Relaxed surfaces of Cu3Si (P63/mmc)

Miller indices refer to the conventional cell with roughly a = 5.1 Å, c = 4.1 Å. A slab's termination, or an adsorbate's site, needn't be the most stable one. Unless it was free, the lattice is the bulk crystal's, which may come from another functional.

A (0001) slab (12 Cu and 4 Si atoms), relaxed in RPBE:
16
Lattice="5.2396 0 0 -2.6198 4.5376 0 0 0 20.4256" pbc="T T F"
Cu 0 1.512 7.048
Cu -1.31 3.781 7.048
Cu 1.31 3.781 7.048
Si 2.62 1.513 7.072
Si 0 3.025 9.076
Cu 1.33 0.768 9.184
Cu 3.91 0.768 9.184
Cu 2.62 3.002 9.184
Cu 0 1.535 11.241
Cu -1.29 3.77 11.241
Cu 1.29 3.77 11.241
Si 2.62 1.513 11.349
Cu 1.31 0.756 13.378
Cu 3.93 0.756 13.378
Si 0 3.025 13.353
Cu 2.62 3.025 13.378

A (0001) slab with H added as an adsorbate (12 Cu, 1 H and 4 Si atoms), relaxed in RPBE with the first 8 atoms held:
17
Lattice="5.2396 0 0 -2.6198 4.5376 0 0 0 20.4256" pbc="T T F"
Cu 0 1.512 5.798
Si 2.62 1.513 5.822
Cu -1.31 3.781 5.798
Cu 1.31 3.781 5.798
Si 0 3.025 7.826
Cu 1.33 0.768 7.934
Cu 3.91 0.768 7.934
Cu 2.62 3.002 7.934
Cu -0.001 1.525 10.018
Si 2.619 1.512 9.956
Cu -1.299 3.774 10.018
Cu 1.298 3.774 10.018
Si -0.002 3.024 12.042
Cu 1.313 0.758 12.16
Cu 3.923 0.758 12.159
Cu 2.618 3.018 12.159
H 2.618 1.512 13.031

A (0001) slab with H added as an adsorbate (12 Cu, 1 H and 4 Si atoms), relaxed in RPBE with the first 8 atoms held:
17
Lattice="5.2396 0 0 -2.6198 4.5376 0 0 0 20.4256" pbc="T T F"
Cu 0 1.512 5.798
Si 2.62 1.513 5.822
Cu -1.31 3.781 5.798
Cu 1.31 3.781 5.798
Si 0 3.025 7.826
Cu 1.33 0.768 7.934
Cu 3.91 0.768 7.934
Cu 2.62 3.002 7.934
Cu 0 1.529 9.965
Cu -1.295 3.773 9.965
Cu 1.295 3.773 9.965
Si 2.62 1.513 10.139
Si 0 3.025 12.009
Cu 1.303 0.752 12.182
Cu 3.937 0.752 12.182
Cu 2.62 3.033 12.182
H 0 0 13.068

A (0001) slab with H added as an adsorbate (12 Cu, 1 H and 4 Si atoms), relaxed in RPBE with the first 8 atoms held:
17
Lattice="5.2396 0 0 -2.6198 4.5376 0 0 0 20.4256" pbc="T T F"
Cu 0 1.512 5.798
Si 2.62 1.513 5.822
Cu -1.31 3.781 5.798
Cu 1.31 3.781 5.798
Si 0 3.025 7.826
Cu 1.33 0.768 7.934
Cu 3.91 0.768 7.934
Cu 2.62 3.002 7.934
Cu 0 1.539 9.981
Si 2.62 1.513 9.974
Cu -1.287 3.768 9.981
Cu 1.287 3.768 9.981
Cu 1.317 0.76 12.037
Cu 3.923 0.76 12.037
Cu 2.62 3.017 12.037
Si 0 3.025 12.264
H 0 3.025 13.789
